Relaxed structures from a DFT study of these cases:
- an O vacancy with added NH near the interface of amorphous HfO2 on amorphous In2O3
- an O vacancy near the interface of amorphous HfO2 on amorphous In2O3

They can include metastable forms and reference structures, such as a clean host or a free molecule. Learned potentials proposed many of the starting structures, and made any amorphous part.

A periodic cell (HHf40In52NO157, charge +1, net moment 1 μB), relaxed in r2SCAN:
251
Lattice="11 0 0 0 11 0 0 0 26.2338" pbc="T T T"
O 10.872 9.472 0.012
Hf 7.732 8.11 0.239
Hf 5.578 5.473 0.344
O 9.533 7.132 0.276
O 5.837 9.45 0.259
O 0.014 4.547 0.392
O 3.888 6.439 0.524
In 9.835 0.227 0.642
O 1.052 0.809 0.584
In 1.806 5.689 0.606
O 7.733 0.861 0.742
O 2.733 3.672 0.992
O 2.794 9.662 1.125
In 5.735 0.329 1.4
In 0.771 2.895 1.422
In 4.318 8.276 1.432
O 3.786 1.261 1.596
O 6.493 7.159 1.634
O 8.661 9.328 1.678
O 9.901 1.982 1.898
In 10.726 8.321 1.92
In 7.929 2.869 2.06
O 5.582 4.591 2.113
O 1.521 7.251 2.084
In 2.126 0.141 2.464
O 6.105 2.005 2.642
In 4.19 3.055 2.711
O 1.014 4.752 2.886
O 8.263 4.745 2.988
O 0.198 10.179 3.069
O 5.621 10.152 3.228
O 1.374 1.949 3.292
O 4.258 7.488 3.406
In 7.491 9.183 3.356
In 6.505 5.924 3.462
In 10.151 5.329 3.62
In 2.359 6.436 3.799
O 10.045 7.453 3.76
In 10.283 1.43 3.925
O 8.243 2.011 4.106
O 3.5 4.502 4.178
O 7.171 7.565 4.502
O 2.673 10.554 4.508
In 6.334 0.948 4.583
O 4.348 1.988 4.657
In 1.576 3.601 4.663
O 10.434 3.418 4.77
In 4.227 9.039 4.858
O 7.891 10.443 4.946
In 0.783 9.58 5.043
O 2.234 8.042 5.285
O 6.415 4.992 5.419
In 8.296 3.567 5.549
O 1.272 5.583 5.562
O 10.706 0.463 5.697
O 9.221 5.478 5.667
In 8.96 7.508 5.668
In 4.793 3.704 5.826
In 3.195 0.859 6.145
O 6.684 2.37 6.243
O 5.086 10.671 6.172
O 1.829 2.548 6.441
O 10.359 8.892 6.48
O 4.607 7.899 6.643
In 8.982 10.545 6.675
In 10.758 4.935 7.006
In 2.619 6.728 6.998
In 6.012 6.327 7.15
O 4.171 5.186 7.241
O 7.57 7.882 7.188
O 9.627 3.105 7.432
In 0.322 1.584 7.532
O 4.203 2.325 7.476
O 1.873 10.887 7.617
In 5.993 1.359 7.905
In 5.706 9.32 7.883
O 1.56 5.018 8.134
O 7.391 10.751 8.092
O 10.066 6.458 8.286
O 10.111 0.11 8.401
In 2.962 3.608 8.545
O 7.273 5.135 8.598
O 1.686 7.698 8.577
In 0.371 9.283 8.577
O 4.695 10.943 9.032
In 8.258 7.163 9.086
O 5.932 7.635 9.116
In 8.691 3.5 9.344
O 1.497 2.163 9.362
In 2.651 0.344 9.613
O 6.616 2.37 9.633
In 0.685 6.075 9.697
O 9.552 8.858 9.682
O 10.436 4.376 9.996
In 8.61 10.806 9.991
O 4.034 4.181 10.191
In 6.025 4.478 10.185
O 1.33 9.985 10.447
O 9.32 1.81 10.632
In 5.563 0.813 10.893
O 6.657 10 10.876
In 0.35 2.884 11.08
O 7.906 7.304 11.184
In 5.664 8.002 11.168
O 7.823 4.27 11.308
O 3.557 7.432 11.255
O 3.583 1.126 11.361
O 0.448 7.15 11.442
O 1.663 4.724 11.54
O 5.72 5.897 11.741
In 9.675 8.274 11.792
In 1.983 8.602 11.86
In 3.642 5.42 11.955
O 9.025 10.296 12.047
In 8.268 2.588 12.422
O 6.712 1.197 12.537
O 0.955 1.597 12.734
In 7.646 5.87 12.753
O 10.226 3.68 12.875
In 0.205 5.515 12.926
In 3.033 2.258 13.046
O 4.452 3.715 13.128
O 5.825 8.659 13.208
In 7.184 10.25 13.207
In 10.491 0.012 13.293
O 0.181 9.053 13.267
O 9.483 6.798 13.401
O 3.116 9.091 13.548
O 9.252 1.571 14.009
O 7.202 3.521 14.175
O 1.61 3.929 14.223
O 3.956 6.104 14.169
O 3.641 1.049 14.632
Hf 0.117 2.671 14.591
O 6.683 6.048 14.599
O 0.755 6.431 14.741
Hf 4.519 8.107 14.714
O 8.707 9.302 14.655
Hf 5.389 4.336 14.811
In 2.236 10.465 14.799
O 0.488 0.574 15.123
Hf 10.405 8.033 15.092
O 6.868 0.357 15.177
Hf 2.413 5.511 15.501
Hf 7.926 2.223 15.597
O 9.687 3.65 15.645
O 1.17 8.853 15.657
O 3.591 3.87 15.938
O 6.152 8.448 15.878
O 3.834 9.768 16.079
Hf 4.922 0.623 16.205
O 5.897 2.619 16.264
O 9.196 6.541 16.253
O 3.328 7.186 16.355
Hf 7.121 6.847 16.467
Hf 8.082 10.083 16.46
O 9.129 0.842 16.574
O 0.904 2.471 16.614
O 5.681 5.368 16.74
O 10.037 9.363 16.855
Hf 9.395 4.758 17.273
Hf 2.208 8.544 17.315
Hf 0.063 0.802 17.368
O 1.758 5.08 17.373
O 8.053 3.236 17.459
Hf 2.586 3.155 17.648
O 6.223 10.732 17.553
O 3.698 1.155 17.682
O 7.865 8.389 17.749
O 1.485 10.464 17.832
Hf 6.265 3.987 18.005
O 0.619 7.474 18.093
O 7.657 5.609 18.261
O 4.414 3.478 18.558
H 3.795 6.275 18.601
O 10.623 4.472 18.774
Hf 9.918 8.623 18.785
O 8.537 10.39 18.787
O 10.104 1.578 19.035
O 1.543 1.716 18.998
Hf 6.655 9.611 19.094
O 3.003 9.014 19.158
O 5.887 7.775 19.264
Hf 2.882 0.133 19.352
Hf 1.162 5.843 19.359
N 3.249 6.538 19.43
O 2.194 3.981 19.636
O 9.039 7.22 19.904
Hf 0.257 2.941 20.141
O 6.139 4.44 20.118
Hf 7.142 6.384 20.243
O 10.524 9.886 20.239
O 4.899 10.231 20.175
Hf 8.985 0.574 20.422
Hf 4.165 3.551 20.546
O 7.204 1.736 20.587
O 0.514 7.398 20.64
Hf 4.206 8.102 20.604
O 3.838 1.57 20.663
O 7.273 10.193 21.031
O 0.298 4.895 21.174
O 1.936 10.752 21.222
O 9.606 2.46 21.343
O 8.468 5.091 21.26
O 5.483 6.807 21.494
Hf 5.686 0.655 21.593
Hf 0.859 9.079 21.724
Hf 7.465 3.451 21.812
Hf 9.907 6.506 21.843
O 3.254 4.666 21.943
O 1.152 2.453 21.965
O 7.837 7.535 22.026
O 2.807 8.081 22.034
O 5.401 2.768 22.185
O 9.357 0.096 22.378
O 10.032 8.503 22.64
O 4.245 10.919 22.775
Hf 2.466 1.031 22.865
Hf 8.088 9.526 22.882
Hf 1.353 4.424 23.002
O 6.449 4.804 23.096
O 0.693 6.445 23.179
Hf 10.231 1.766 23.3
Hf 6.478 6.808 23.401
O 6.79 0.306 23.471
O 8.217 2.773 23.515
Hf 4.457 4.377 23.61
O 6.154 8.843 23.588
O 3.014 2.796 23.814
O 1.169 9.026 23.822
O 0.813 0.592 23.85
O 9.265 6.248 23.905
O 10.786 3.636 23.98
O 4.566 6.422 23.957
Hf 2.628 7.287 24.001
O 2.529 5.202 24.477
Hf 5.028 10.272 24.567
Hf 10.488 7.849 24.694
O 8.572 8.969 24.797
O 3.137 0.412 24.905
O 3.533 8.89 24.919
O 9.356 1.098 25.02
Hf 7.438 1.774 25.118
In 9.429 4.716 25.326
O 6.9 6.532 25.414
O 5.025 3.865 25.497
O 5.503 1.104 25.576
O 1.289 7.337 25.603
Hf 1.787 10.064 25.585
In 3.569 2.236 25.884
O 7.861 3.575 26.184

A periodic cell (HHf40In52NO157, charge +2), relaxed in r2SCAN:
251
Lattice="11 0 0 0 11 0 0 0 26.2338" pbc="T T T"
O 10.883 9.494 0.006
O 9.523 7.144 0.248
Hf 7.713 8.155 0.207
O 5.846 9.475 0.246
Hf 5.62 5.471 0.34
O 0.015 4.58 0.409
In 1.847 5.688 0.504
O 3.927 6.45 0.506
In 9.835 0.24 0.629
O 1.07 0.824 0.575
O 7.734 0.892 0.744
O 2.725 3.684 0.984
O 2.783 9.644 1.13
In 5.735 0.346 1.391
In 0.771 2.906 1.41
In 4.349 8.289 1.411
O 3.782 1.27 1.586
O 6.52 7.179 1.641
O 8.67 9.344 1.66
O 9.912 1.99 1.893
In 10.716 8.32 1.893
In 7.932 2.865 2.057
O 5.582 4.595 2.116
O 1.488 7.181 2.063
In 2.133 0.141 2.46
O 6.105 2.008 2.653
In 4.192 3.053 2.705
O 1.004 4.755 2.917
O 8.243 4.71 3.07
O 0.21 10.165 3.062
O 5.623 10.142 3.207
O 1.379 1.953 3.286
In 7.492 9.164 3.328
O 4.264 7.474 3.385
In 6.475 5.934 3.466
In 10.143 5.338 3.631
O 10.023 7.457 3.739
In 2.38 6.413 3.786
In 10.293 1.411 3.915
O 8.257 1.977 4.096
O 3.498 4.49 4.176
O 7.146 7.57 4.509
O 2.677 10.532 4.502
In 6.339 0.922 4.57
O 4.34 1.973 4.651
In 1.581 3.584 4.676
O 10.437 3.41 4.765
In 4.239 9.019 4.849
O 7.897 10.41 4.934
In 0.787 9.554 5.034
O 2.241 8.015 5.268
O 6.407 4.986 5.42
In 8.281 3.578 5.494
O 1.278 5.564 5.574
O 10.717 0.441 5.689
O 9.233 5.48 5.688
In 8.937 7.508 5.652
In 4.8 3.677 5.822
In 3.202 0.835 6.133
O 6.689 2.362 6.22
O 5.101 10.649 6.155
O 1.835 2.531 6.451
O 10.361 8.858 6.479
O 4.609 7.871 6.64
In 8.992 10.528 6.659
In 10.766 4.905 7.012
In 2.624 6.702 6.986
O 4.165 5.151 7.239
In 6.008 6.293 7.158
O 7.572 7.848 7.205
O 9.641 3.076 7.422
In 0.325 1.553 7.53
O 4.21 2.288 7.473
O 1.877 10.856 7.603
In 6.005 1.319 7.868
In 5.731 9.277 7.874
O 1.56 4.994 8.148
O 7.407 10.721 8.078
O 10.077 6.404 8.341
O 10.121 0.067 8.399
In 2.965 3.575 8.528
O 7.271 5.103 8.595
O 1.677 7.666 8.569
In 0.364 9.252 8.588
O 4.712 10.889 9
In 8.247 7.123 9.105
O 5.925 7.584 9.122
In 8.675 3.45 9.315
O 1.505 2.128 9.364
In 2.663 0.291 9.579
O 6.625 2.331 9.605
In 0.727 6.048 9.732
O 9.553 8.81 9.703
O 10.42 4.358 9.97
In 8.625 10.754 9.99
O 4.031 4.162 10.183
In 6.025 4.439 10.186
O 1.336 9.956 10.455
O 9.34 1.763 10.613
In 5.6 0.732 10.84
O 6.701 9.935 10.848
In 0.35 2.861 11.059
O 7.895 7.235 11.202
In 5.694 7.947 11.178
O 3.621 1.038 11.312
O 7.83 4.226 11.273
O 3.564 7.42 11.275
O 1.636 4.73 11.499
O 0.445 7.155 11.458
O 5.716 5.831 11.79
In 9.654 8.227 11.826
In 3.62 5.393 11.933
In 1.985 8.594 11.894
O 9.042 10.251 12.077
In 8.274 2.537 12.382
O 6.719 1.143 12.496
O 0.975 1.597 12.732
O 10.222 3.648 12.825
In 7.657 5.776 12.784
In 0.172 5.493 12.916
In 3.064 2.108 12.99
O 4.391 3.653 13.106
O 5.84 8.642 13.202
In 7.207 10.231 13.245
In 10.53 0.007 13.273
O 0.21 9.046 13.347
O 9.459 6.764 13.416
O 3.098 9.086 13.592
O 9.276 1.564 13.994
O 7.18 3.517 14.065
O 3.975 6.085 14.146
O 1.539 3.982 14.231
O 3.629 0.982 14.617
Hf 0.119 2.644 14.601
O 0.785 6.514 14.638
Hf 5.329 4.317 14.729
O 6.73 5.957 14.693
Hf 4.521 8.116 14.703
O 8.724 9.28 14.747
In 2.224 10.38 14.952
O 6.897 0.426 15.145
O 0.494 0.516 15.128
Hf 10.485 8.072 15.144
Hf 2.356 5.529 15.451
Hf 7.923 2.286 15.556
O 9.675 3.69 15.588
O 3.588 3.939 15.923
O 6.148 8.465 15.851
O 1.274 8.725 15.856
O 3.893 9.753 16.127
Hf 4.91 0.628 16.191
O 5.885 2.747 16.201
O 9.306 6.614 16.267
Hf 7.226 6.964 16.43
O 3.439 7.117 16.369
Hf 8.112 10.201 16.497
O 9.139 0.96 16.58
O 0.892 2.426 16.585
O 5.5 5.64 16.869
H 4.616 6.138 16.887
O 10.124 9.604 16.94
Hf 9.415 4.779 17.233
O 1.601 5.082 17.267
Hf 0.082 0.714 17.394
O 8.012 3.311 17.424
O 6.26 10.777 17.463
O 3.658 1.242 17.597
Hf 2.537 3.188 17.616
Hf 2.36 8.401 17.569
O 7.914 8.461 17.728
O 1.568 10.402 17.938
Hf 6.226 4.057 17.99
O 7.632 5.681 18.144
O 0.549 7.548 18.133
O 4.392 3.505 18.536
O 10.553 4.448 18.778
Hf 9.893 8.699 18.802
O 8.456 10.472 18.823
O 1.545 1.775 18.968
O 10.138 1.548 19.054
Hf 6.562 9.759 19.133
N 2.971 6.682 19.165
Hf 1.079 5.896 19.349
O 3.305 9.173 19.269
Hf 2.948 0.242 19.375
O 5.886 7.902 19.375
O 2.158 4.043 19.587
O 9.078 7.206 19.868
O 5.013 10.875 19.879
O 6.178 4.471 20.027
Hf 0.241 2.97 20.133
Hf 7.178 6.431 20.178
O 10.471 9.928 20.271
Hf 8.957 0.639 20.447
Hf 4.116 3.671 20.524
Hf 4.05 7.686 20.506
O 7.229 1.835 20.61
O 0.497 7.465 20.666
O 3.646 1.755 20.815
O 7.189 10.273 21.071
O 0.269 4.949 21.177
O 1.921 10.797 21.2
O 9.598 2.524 21.341
O 8.435 5.168 21.276
O 5.496 6.619 21.448
Hf 5.66 0.815 21.569
Hf 0.851 9.152 21.742
Hf 7.48 3.518 21.839
O 3.221 4.778 21.929
Hf 9.894 6.567 21.852
O 1.11 2.521 21.979
O 7.8 7.619 21.966
O 2.783 8.088 22.017
O 5.396 2.892 22.135
O 9.332 0.158 22.395
O 10.011 8.557 22.648
O 4.264 10.949 22.721
Hf 2.481 1.094 22.816
Hf 8.056 9.586 22.886
Hf 1.326 4.474 23
O 6.474 4.81 23.194
O 0.658 6.493 23.201
Hf 10.242 1.821 23.301
Hf 6.501 6.824 23.367
O 6.792 0.352 23.517
O 8.222 2.801 23.521
Hf 4.45 4.434 23.602
O 6.166 8.857 23.613
O 0.819 0.635 23.812
O 3.015 2.856 23.791
O 1.169 9.071 23.818
O 9.212 6.305 23.886
O 4.566 6.479 23.901
O 10.767 3.703 23.998
Hf 2.639 7.348 23.983
O 2.518 5.258 24.484
Hf 5.039 10.323 24.529
Hf 10.482 7.899 24.686
O 8.585 9.035 24.803
O 3.146 0.45 24.865
O 3.539 8.934 24.908
O 9.376 1.163 25.037
Hf 7.444 1.805 25.118
In 9.413 4.793 25.351
O 6.889 6.577 25.4
O 4.996 3.904 25.487
O 5.498 1.144 25.586
O 1.296 7.388 25.596
Hf 1.8 10.102 25.574
In 3.568 2.259 25.867
O 7.833 3.64 26.202

A periodic cell (HHf40In52NO157, charge +2), relaxed in r2SCAN:
251
Lattice="11 0 0 0 11 0 0 0 26.2338" pbc="T T T"
O 10.906 9.515 0.009
Hf 5.404 5.651 0.201
Hf 7.689 8.188 0.246
O 5.849 9.544 0.232
O 9.52 7.205 0.307
O 3.701 6.624 0.419
O 1.036 0.887 0.525
O 10.892 4.599 0.452
In 9.807 0.232 0.65
O 7.725 0.866 0.744
In 1.671 5.756 0.822
O 2.656 3.749 0.905
O 2.789 9.813 1.087
In 0.726 2.9 1.322
In 5.706 0.413 1.374
In 4.253 8.386 1.452
O 3.767 1.374 1.563
O 6.313 7.3 1.591
O 8.642 9.361 1.697
O 9.878 2.002 1.879
In 10.696 8.408 1.931
In 7.925 2.921 2.011
O 5.442 4.731 1.975
O 1.535 7.446 2.152
In 2.114 0.227 2.456
O 6.089 2.108 2.609
In 4.178 3.151 2.673
O 8.194 4.825 2.903
O 1.018 4.912 2.867
O 0.157 10.293 3.06
O 1.352 2.048 3.229
O 5.57 10.248 3.209
In 7.419 9.262 3.348
In 6.411 5.986 3.378
O 4.215 7.566 3.43
In 10.084 5.377 3.55
O 10.066 7.497 3.765
In 10.267 1.492 3.907
In 2.321 6.549 3.856
O 8.228 2.095 4.089
O 3.488 4.566 4.156
O 7.164 7.592 4.43
O 2.634 10.626 4.493
In 6.311 1.032 4.554
O 4.329 2.044 4.632
In 1.571 3.669 4.619
O 10.432 3.503 4.716
In 4.184 9.11 4.881
O 7.846 10.515 4.935
In 0.745 9.65 5.03
O 2.202 8.135 5.345
O 6.377 5.043 5.362
In 8.255 3.633 5.537
O 9.195 5.522 5.629
O 1.306 5.634 5.578
In 8.935 7.555 5.621
O 10.674 0.53 5.69
In 4.763 3.752 5.811
In 3.173 0.92 6.131
O 6.661 2.424 6.239
O 5.052 10.717 6.171
O 1.8 2.599 6.405
O 10.323 8.944 6.463
O 4.592 7.933 6.645
In 8.955 10.598 6.66
In 10.759 4.968 6.937
In 2.62 6.776 7.025
In 6.005 6.355 7.12
O 7.551 7.908 7.149
O 4.162 5.222 7.247
O 9.638 3.157 7.433
In 0.311 1.628 7.527
O 4.181 2.362 7.469
O 1.857 10.934 7.618
In 5.977 1.396 7.897
In 5.696 9.356 7.868
O 1.531 5.041 8.14
O 7.377 10.78 8.088
O 10.027 6.439 8.257
O 10.095 0.145 8.393
In 2.95 3.648 8.545
O 7.269 5.153 8.591
O 1.654 7.735 8.587
In 0.368 9.342 8.557
O 4.694 10.967 9.037
In 8.241 7.193 9.053
O 5.945 7.664 9.093
O 1.488 2.193 9.363
In 8.72 3.545 9.357
In 2.652 0.377 9.615
O 6.619 2.38 9.631
In 0.621 6.116 9.655
O 9.562 8.863 9.672
In 8.616 10.817 9.99
O 10.426 4.429 10.12
O 4.035 4.196 10.189
In 6.028 4.474 10.172
O 1.33 10.012 10.454
O 9.337 1.821 10.632
In 5.575 0.823 10.891
O 6.673 10.004 10.885
In 0.37 2.869 11.103
In 5.681 8.002 11.139
O 7.915 7.301 11.165
O 7.814 4.254 11.325
O 3.581 7.426 11.251
O 3.595 1.15 11.363
O 0.474 7.134 11.44
O 1.695 4.651 11.636
O 5.717 5.901 11.736
In 9.693 8.253 11.78
In 2.006 8.601 11.826
In 3.646 5.41 11.954
O 9.06 10.268 12.052
In 8.3 2.575 12.438
O 6.739 1.19 12.53
In 7.643 5.87 12.727
O 0.963 1.551 12.759
O 10.244 3.627 12.92
In 0.178 5.481 12.891
In 3.044 2.226 13.079
O 4.457 3.715 13.157
O 5.877 8.637 13.195
In 7.228 10.252 13.207
O 0.228 9.007 13.31
In 10.54 10.967 13.288
O 9.491 6.78 13.386
O 3.157 9.079 13.512
O 9.278 1.504 14.024
O 7.225 3.453 14.203
O 3.879 6.128 14.236
O 1.645 3.812 14.283
O 3.661 0.965 14.628
Hf 0.119 2.586 14.622
O 6.674 5.984 14.575
Hf 4.584 8.092 14.635
O 8.737 9.219 14.692
Hf 5.423 4.25 14.827
O 0.728 6.293 14.757
In 2.255 10.358 14.833
Hf 10.454 7.966 15.098
O 6.908 0.303 15.162
O 0.519 0.461 15.165
Hf 2.387 5.36 15.489
Hf 7.957 2.159 15.62
O 9.702 3.592 15.663
O 1.313 8.621 15.702
O 3.614 3.786 15.945
O 6.171 8.376 15.862
O 3.871 9.663 16.077
Hf 4.94 0.569 16.201
O 9.255 6.496 16.245
O 5.919 2.567 16.269
Hf 7.186 6.804 16.428
Hf 8.105 10.025 16.481
O 9.159 0.78 16.596
O 0.891 2.396 16.636
O 3.539 7.025 16.589
O 5.673 5.368 16.753
O 10.116 9.329 16.884
H 4.251 6.496 17.001
Hf 9.424 4.711 17.285
Hf 0.099 0.681 17.403
O 1.878 5.054 17.446
Hf 2.269 8.492 17.438
O 8.067 3.197 17.477
O 6.261 10.659 17.49
O 3.674 1.098 17.644
Hf 2.589 3.013 17.661
O 7.856 8.317 17.758
O 1.572 10.321 17.886
Hf 6.288 3.959 18.012
O 7.686 5.586 18.223
O 0.717 7.42 18.206
O 4.442 3.379 18.535
O 10.652 4.423 18.779
Hf 9.942 8.582 18.809
O 8.506 10.307 18.815
O 1.489 1.538 18.959
O 10.071 1.501 19.012
Hf 6.582 9.593 19.117
O 3.155 8.788 19.299
Hf 2.933 0.053 19.412
Hf 1.225 5.741 19.439
O 5.835 7.755 19.424
O 2.11 3.744 19.619
O 9.131 7.115 19.878
O 4.945 10.596 19.919
Hf 0.229 2.847 20.102
O 6.174 4.455 20.06
Hf 7.199 6.37 20.218
O 10.551 9.825 20.244
Hf 8.921 0.562 20.406
N 3.254 5.81 20.361
O 7.192 1.76 20.546
Hf 4.134 3.639 20.461
O 3.68 1.636 20.741
O 0.599 7.348 20.747
Hf 4.121 7.633 20.765
O 7.191 10.209 21.035
O 0.293 4.856 21.169
O 1.967 10.676 21.225
O 9.552 2.462 21.305
O 8.451 5.109 21.315
Hf 5.628 0.73 21.505
O 5.607 6.616 21.649
O 3.194 5.047 21.688
Hf 7.483 3.443 21.811
Hf 0.884 9.037 21.79
Hf 9.91 6.524 21.865
O 1.034 2.407 21.967
O 7.879 7.61 21.953
O 5.377 2.875 22.08
O 2.855 8.03 22.24
O 9.348 0.095 22.338
O 10.05 8.52 22.676
O 4.269 10.904 22.717
Hf 2.504 1.069 22.766
Hf 8.064 9.552 22.883
Hf 1.268 4.423 23.01
O 6.547 4.733 23.226
Hf 10.235 1.745 23.263
O 0.505 6.362 23.291
O 6.793 0.295 23.464
O 8.244 2.707 23.478
O 3.015 2.942 23.52
Hf 6.734 6.741 23.463
Hf 4.513 4.454 23.564
O 6.202 8.783 23.652
O 0.849 0.551 23.797
O 9.043 6.29 23.884
O 1.175 8.969 23.91
O 10.76 3.628 24.022
O 4.764 6.411 24.193
Hf 2.698 7.319 24.22
O 2.62 5.243 24.276
Hf 5.086 10.304 24.528
Hf 10.472 7.864 24.735
O 3.157 0.572 24.808
O 8.569 9.001 24.808
O 9.385 1.05 24.996
O 3.537 9.015 24.969
Hf 7.471 1.748 25.098
In 9.36 4.764 25.319
O 4.962 3.918 25.429
O 5.51 1.162 25.544
O 7.003 6.502 25.519
Hf 1.77 10.234 25.518
O 1.22 7.221 25.641
In 3.583 2.32 25.848
O 7.882 3.521 26.134

A periodic cell (HHf40In52NO157, charge +2), relaxed in r2SCAN:
251
Lattice="11 0 0 0 11 0 0 0 26.2338" pbc="T T T"
O 10.888 9.48 0.011
Hf 7.724 8.135 0.202
Hf 5.635 5.445 0.339
O 9.533 7.135 0.262
O 5.852 9.459 0.258
O 0.014 4.567 0.423
In 1.862 5.66 0.484
O 3.94 6.42 0.523
In 9.832 0.222 0.629
O 1.074 0.807 0.584
O 7.733 0.886 0.75
O 2.727 3.662 0.996
O 2.775 9.612 1.143
In 5.741 0.33 1.396
In 0.772 2.882 1.404
In 4.358 8.27 1.397
O 3.787 1.249 1.593
O 6.536 7.161 1.645
O 8.673 9.34 1.657
O 9.914 1.973 1.895
In 10.718 8.308 1.886
In 7.933 2.848 2.057
O 5.593 4.574 2.121
O 1.478 7.139 2.064
In 2.136 0.125 2.461
O 6.109 1.99 2.664
In 4.196 3.038 2.708
O 1.003 4.752 2.929
O 8.237 4.681 3.115
O 0.217 10.148 3.068
O 5.627 10.132 3.222
O 1.383 1.944 3.288
In 7.498 9.155 3.324
O 4.275 7.461 3.382
In 6.464 5.931 3.467
In 10.141 5.337 3.633
O 10.018 7.45 3.733
In 2.396 6.402 3.789
In 10.3 1.397 3.915
O 8.266 1.958 4.101
O 3.5 4.484 4.178
O 7.144 7.566 4.511
O 2.684 10.525 4.508
In 6.344 0.912 4.577
O 4.339 1.971 4.657
In 1.584 3.575 4.679
O 10.44 3.403 4.758
In 4.25 9.016 4.841
O 7.904 10.393 4.94
In 0.795 9.546 5.04
O 2.25 8.005 5.263
O 6.404 4.992 5.424
In 8.278 3.587 5.469
O 1.286 5.555 5.582
In 8.935 7.51 5.646
O 10.727 0.434 5.694
O 9.246 5.482 5.701
In 4.802 3.677 5.827
In 3.205 0.832 6.138
O 6.693 2.37 6.213
O 5.109 10.654 6.16
O 1.838 2.529 6.455
O 10.368 8.848 6.485
O 4.616 7.876 6.639
In 9.001 10.523 6.663
In 10.775 4.904 7.024
In 2.634 6.696 6.986
O 4.175 5.155 7.249
In 6.016 6.301 7.155
O 7.582 7.849 7.209
O 9.649 3.08 7.426
In 0.327 1.557 7.535
O 4.213 2.292 7.474
O 1.882 10.856 7.612
In 6.013 1.326 7.862
In 5.732 9.29 7.873
O 7.414 10.729 8.08
O 1.57 4.992 8.157
O 10.127 0.072 8.401
O 10.084 6.38 8.385
In 2.971 3.571 8.541
O 7.276 5.123 8.598
O 1.674 7.66 8.56
In 0.375 9.26 8.595
O 4.718 10.903 9.002
In 8.245 7.14 9.116
O 5.929 7.612 9.13
In 8.673 3.457 9.316
O 1.503 2.13 9.371
In 2.668 0.296 9.59
O 6.63 2.349 9.592
O 9.559 8.818 9.696
In 0.766 6.043 9.759
O 10.423 4.367 9.968
In 8.634 10.772 9.991
O 4.029 4.142 10.203
In 6.017 4.454 10.174
O 1.348 9.95 10.456
O 9.339 1.788 10.617
In 5.604 0.766 10.836
O 6.7 9.965 10.859
In 0.351 2.865 11.072
O 7.897 7.28 11.211
In 5.667 7.972 11.186
O 3.626 1.042 11.319
O 7.82 4.242 11.276
O 3.539 7.41 11.274
O 1.641 4.734 11.499
O 0.449 7.154 11.468
O 5.712 5.861 11.748
In 9.671 8.25 11.826
In 1.974 8.599 11.921
In 3.635 5.384 11.973
O 9.049 10.279 12.06
In 8.278 2.57 12.406
O 6.723 1.176 12.493
O 0.988 1.614 12.745
O 10.217 3.665 12.82
In 7.657 5.81 12.756
In 3.09 2.128 12.998
In 0.203 5.5 12.951
O 4.389 3.683 13.142
O 5.786 8.685 13.197
In 7.193 10.238 13.218
In 10.518 0.004 13.303
O 0.19 9.045 13.334
O 9.479 6.764 13.414
O 3.066 9.07 13.623
O 9.278 1.575 13.999
O 7.185 3.524 14.126
O 1.5 4.04 14.242
O 3.979 6.092 14.178
O 3.635 0.995 14.623
Hf 0.12 2.658 14.604
O 6.71 6.033 14.595
O 0.793 6.542 14.687
Hf 4.508 8.114 14.745
O 8.702 9.283 14.676
Hf 5.362 4.348 14.812
In 2.235 10.41 14.965
O 6.893 0.386 15.128
O 0.494 0.53 15.135
Hf 10.406 8.036 15.126
Hf 2.387 5.538 15.504
Hf 7.931 2.247 15.582
O 9.675 3.672 15.606
O 3.559 3.897 15.928
O 6.166 8.441 15.859
O 1.185 8.78 15.853
O 3.899 9.77 16.123
Hf 4.925 0.647 16.199
O 5.893 2.652 16.235
O 9.237 6.558 16.252
O 3.299 7.221 16.328
Hf 7.153 6.858 16.445
Hf 8.074 10.127 16.462
O 9.134 0.878 16.572
O 0.878 2.439 16.59
O 5.674 5.4 16.728
O 10.078 9.448 16.872
Hf 9.41 4.758 17.265
O 1.636 5.067 17.317
Hf 0.079 0.752 17.404
O 8.043 3.266 17.438
O 6.268 10.76 17.463
O 3.662 1.23 17.622
Hf 2.54 3.166 17.636
Hf 2.302 8.429 17.592
O 7.874 8.412 17.735
O 1.535 10.403 17.882
Hf 6.248 4.011 17.997
O 7.661 5.642 18.232
O 0.549 7.511 18.159
O 4.377 3.529 18.546
H 3.647 6.027 18.496
O 10.577 4.455 18.801
Hf 9.873 8.652 18.797
O 8.488 10.426 18.805
O 1.505 1.72 18.948
O 10.098 1.562 19.048
Hf 6.58 9.733 19.122
N 3.091 6.561 19.16
O 3.23 9.186 19.276
Hf 2.948 0.233 19.377
Hf 1.118 5.854 19.374
O 5.868 7.89 19.369
O 2.134 3.972 19.628
O 9.083 7.199 19.904
O 5.018 10.828 19.89
Hf 0.241 2.944 20.144
O 6.153 4.468 20.074
Hf 7.168 6.41 20.206
O 10.491 9.892 20.249
Hf 8.957 0.612 20.443
Hf 4.106 3.662 20.533
Hf 4.058 7.725 20.494
O 7.227 1.812 20.606
O 0.55 7.409 20.692
O 3.657 1.729 20.805
O 7.21 10.251 21.062
O 0.271 4.912 21.206
O 1.917 10.785 21.214
O 8.438 5.146 21.288
O 9.594 2.495 21.354
O 5.485 6.655 21.469
Hf 5.657 0.793 21.563
Hf 0.854 9.122 21.726
Hf 7.471 3.499 21.838
Hf 9.909 6.537 21.856
O 1.103 2.483 21.998
O 3.214 4.754 21.957
O 7.811 7.597 21.991
O 2.799 8.065 22.019
O 5.39 2.86 22.154
O 9.348 0.126 22.387
O 10.027 8.528 22.645
O 4.268 10.927 22.727
Hf 2.475 1.063 22.827
Hf 8.068 9.56 22.885
Hf 1.33 4.441 23.021
O 6.468 4.795 23.192
O 0.669 6.46 23.229
Hf 10.243 1.792 23.302
Hf 6.486 6.813 23.366
O 6.8 0.334 23.519
O 8.223 2.793 23.53
Hf 4.455 4.405 23.61
O 6.176 8.843 23.63
O 0.822 0.61 23.839
O 3.009 2.831 23.805
O 1.179 9.047 23.813
O 9.232 6.28 23.9
O 4.561 6.45 23.923
O 10.776 3.663 24.024
Hf 2.644 7.323 23.982
O 2.519 5.231 24.513
Hf 5.044 10.307 24.531
Hf 10.493 7.872 24.684
O 8.602 9.014 24.802
O 3.151 0.422 24.876
O 3.546 8.909 24.916
O 9.367 1.133 25.036
Hf 7.442 1.783 25.111
In 9.417 4.758 25.346
O 6.895 6.561 25.402
O 5 3.876 25.498
O 5.499 1.123 25.59
O 1.311 7.385 25.609
Hf 1.801 10.071 25.569
In 3.567 2.235 25.872
O 7.83 3.63 26.213
